Relaxed surfaces of Hf3Zr5N8 (R-3m)

Miller indices refer to the conventional cell with roughly a = 6.4 Å, c = 15.6 Å. A slab's termination, or an adsorbate's site, needn't be the most stable one. Unless it was free, the lattice is the bulk crystal's, which may come from another functional.

A (01-12) slab (9 Hf, 24 N and 15 Zr atoms), relaxed in LDA with the first 16 atoms held:
48
Lattice="6.3651 0 0 0 6.3743 0 0 0 26.3138" pbc="T T F"
Zr 0 0.018 12.031
Zr 3.183 0.018 12.031
Hf 0 3.205 12.031
Zr 3.183 3.205 12.031
N 1.572 4.78 12.004
N 4.793 4.78 12.004
N 1.572 1.631 12.058
N 4.793 1.631 12.058
N 0 0.061 14.283
N 3.183 0.06 14.31
Hf 1.591 1.616 14.283
Hf 4.774 1.616 14.283
N 0 3.172 14.257
N 3.183 3.172 14.283
Zr 1.591 4.804 14.283
Zr 4.774 4.804 14.283
N 1.61 1.583 7.456
N 4.755 1.583 7.456
N 1.61 4.808 7.513
N 4.755 4.808 7.513
Zr 0 0.019 7.638
Hf 3.183 0.018 7.648
Zr 3.183 3.187 7.639
Zr 0 3.185 7.651
N 3.183 6.354 9.736
Zr 1.586 1.612 9.802
Zr 4.779 1.612 9.802
N 0 3.237 9.8
N 3.183 3.236 9.766
Hf 1.587 4.79 9.809
Hf 4.778 4.79 9.809
N 0 6.352 9.765
Zr 0 0.038 16.512
Hf 3.183 0.036 16.505
N 1.61 1.603 16.515
N 4.755 1.603 16.515
Zr 0 3.205 16.511
Zr 3.183 3.206 16.512
N 1.608 4.826 16.581
N 4.757 4.826 16.581
Zr 1.586 1.631 18.665
Zr 4.779 1.631 18.665
Hf 1.587 4.808 18.669
Hf 4.778 4.808 18.669
N 3.183 3.257 18.85
N 0 6.369 18.849
N 3.183 6.37 18.799
N 0 3.257 18.853

A (12-32) slab (18 Hf, 48 N and 30 Zr atoms), relaxed in LDA with the first 32 atoms held:
96
Lattice="9.0081 0 0 4.4846 10.0771 0 0 0 26.1087" pbc="T T F"
Zr 4.498 2.019 11.538
N 6.75 1.982 11.526
Zr 9.002 2.019 11.538
Hf 6.74 7.057 11.538
N 8.965 7.082 11.526
Zr 11.244 7.057 11.538
N 2.246 2.055 11.551
N 4.515 7.033 11.551
Zr 2.249 0.004 12.545
Hf 6.753 0.004 12.545
N 2.266 5.007 12.533
Hf 4.491 5.043 12.545
Zr 8.995 5.043 12.545
N 9.013 10.069 12.521
N 8.978 0.016 12.569
N 6.717 5.079 12.557
N 4.467 3.053 13.539
N 6.737 8.031 13.539
Hf 2.242 3.028 13.552
Zr 6.746 3.028 13.552
N 9.026 3.004 13.564
Zr 4.485 8.067 13.552
Zr 8.989 8.067 13.552
N 11.241 8.103 13.564
N 6.776 0.978 14.546
N 4.515 6.04 14.534
N 2.219 1.049 14.57
Zr 4.498 1.014 14.558
Hf 9.002 1.014 14.558
Hf 6.74 6.052 14.558
N 8.965 6.064 14.582
Zr 11.244 6.052 14.558
N 4.454 4.958 7.548
N 9.036 4.939 7.558
N 6.74 9.983 7.554
N 11.238 10.021 7.578
Hf 2.245 4.955 7.68
Zr 6.734 4.959 7.675
Zr 4.488 10.005 7.66
Zr 8.986 10.004 7.661
N 2.22 3.125 8.528
N 6.776 3.067 8.493
N 4.513 8.133 8.484
N 8.967 8.151 8.524
Zr 4.506 3.104 8.634
Hf 8.991 3.123 8.634
Zr 11.253 8.146 8.63
Hf 6.731 8.16 8.627
Hf 6.752 1.118 9.446
Zr 8.989 6.155 9.449
N 4.528 0.978 9.504
N 8.98 1.034 9.478
Zr 2.252 1.111 9.459
N 11.248 5.996 9.483
N 6.741 6.088 9.509
Zr 4.496 6.155 9.451
N 9.023 4.059 10.504
N 6.762 9.073 10.514
N 11.217 9.136 10.541
Hf 2.244 4.057 10.576
N 4.468 4.08 10.553
Zr 6.744 4.074 10.558
Zr 4.479 9.11 10.559
Hf 8.995 9.102 10.564
Zr 4.485 4.015 15.527
Zr 9.001 4.005 15.541
Zr 6.736 9.038 15.543
Hf 11.233 9.054 15.523
N 2.24 3.973 15.554
N 6.742 4.037 15.581
N 9.01 9.025 15.581
N 4.455 9.069 15.558
Zr 6.754 1.918 16.64
N 4.469 2.045 16.629
N 9.025 2.01 16.579
Zr 4.489 6.959 16.634
N 6.761 7.021 16.586
N 11.216 7.11 16.608
Hf 2.236 1.912 16.653
Hf 8.982 6.954 16.65
Zr 2.236 4.964 17.464
Hf 6.742 4.951 17.467
Zr 4.487 9.999 17.481
Zr 8.973 9.995 17.479
N 4.513 4.961 17.609
N 8.966 5.003 17.604
N 6.731 10.04 17.616
N 11.233 9.978 17.58
Hf 4.494 3.115 18.416
Zr 8.991 3.114 18.42
Zr 6.717 8.141 18.422
Hf 11.243 8.141 18.414
N 2.274 3.089 18.515
N 6.709 3.125 18.538
N 9.023 8.118 18.518
N 4.442 8.136 18.552

A (11-26) slab (18 Hf, 48 N and 30 Zr atoms), relaxed in LDA with the first 32 atoms held:
96
Lattice="9.0081 0 0 -4.4976 10.0656 0 0 0 26.1569" pbc="T T F"
N 4.493 4.045 11.542
N 2.245 9.053 11.531
N 0.043 4.02 11.591
Hf 2.268 4.032 11.566
Zr 6.772 4.032 11.566
N -2.206 9.077 11.602
Hf 0.019 9.065 11.566
Zr 4.523 9.065 11.566
N 2.272 6.034 12.538
N 0.043 1.038 12.586
Hf 2.268 1.014 12.574
N 4.493 0.989 12.562
Zr 6.772 1.014 12.574
Zr 0.019 6.046 12.574
Zr 4.523 6.046 12.574
N -2.233 6.058 12.611
N 2.245 3.016 13.546
Hf 0.019 3.027 13.582
Zr 4.523 3.027 13.582
N 6.802 3.039 13.618
N 4.554 8.048 13.606
Hf -2.229 8.06 13.582
N -0.004 8.073 13.558
Zr 2.275 8.06 13.582
Zr 0.019 0.009 14.59
Zr 4.523 0.009 14.59
N 6.775 0.021 14.626
Hf -2.229 5.041 14.59
N -0.004 5.017 14.578
Zr 2.275 5.041 14.59
N 4.554 5.066 14.602
N -2.226 10.062 14.553
N 2.224 1.085 7.57
N 6.799 1.084 7.616
N -0.021 6.109 7.565
N 4.549 6.091 7.601
Hf 0.019 1.093 7.704
Zr 4.485 1.092 7.7
Hf -2.231 6.111 7.703
Zr 2.248 6.112 7.698
N -0.018 2.937 8.514
N 4.542 2.979 8.519
N -2.24 7.964 8.502
N 2.267 7.99 8.548
Zr 0.006 7.971 8.641
Zr 4.525 7.966 8.642
Zr 2.262 2.947 8.654
Hf 6.764 2.923 8.654
N 8.995 0.027 9.494
Zr 0.024 4.935 9.488
Hf 4.508 4.931 9.472
N 6.747 5.031 9.488
Zr -2.229 9.964 9.485
Hf 2.26 9.961 9.468
N 0.04 10.058 9.544
N 2.291 5.055 9.562
N 6.768 1.975 10.518
N 4.496 7 10.541
Zr 0.01 1.996 10.597
N 2.263 1.997 10.591
Zr 4.517 1.986 10.583
Zr -2.24 7.022 10.595
N 0.04 7.043 10.565
Hf 2.272 7.021 10.588
N 4.551 2.049 15.626
N -0.001 2.068 15.576
Zr 2.274 2.053 15.558
Hf 6.782 2.054 15.565
N -2.251 7.076 15.568
Zr 0.028 7.093 15.57
N 2.302 7.099 15.639
Hf 4.528 7.085 15.564
N 6.783 4.017 16.596
N 4.509 9.037 16.625
N 2.277 4.039 16.674
Zr 0.017 4.143 16.678
Zr 4.541 4.143 16.682
N 0.052 9.093 16.652
Zr -2.226 9.17 16.668
Hf 2.282 9.176 16.687
Zr 0.035 1.096 17.497
Hf 4.523 1.115 17.497
Zr -2.215 6.126 17.506
Hf 2.272 6.151 17.504
N 2.303 1.103 17.641
N 6.756 1.08 17.597
N 0.057 6.12 17.646
N 4.505 6.139 17.606
Hf 2.274 2.949 18.455
Zr 6.794 2.952 18.459
Zr 0.009 7.99 18.473
N 2.284 7.989 18.543
Zr 4.551 7.99 18.471
N 0.06 2.948 18.588
N 4.499 2.93 18.576
N -2.226 7.987 18.593
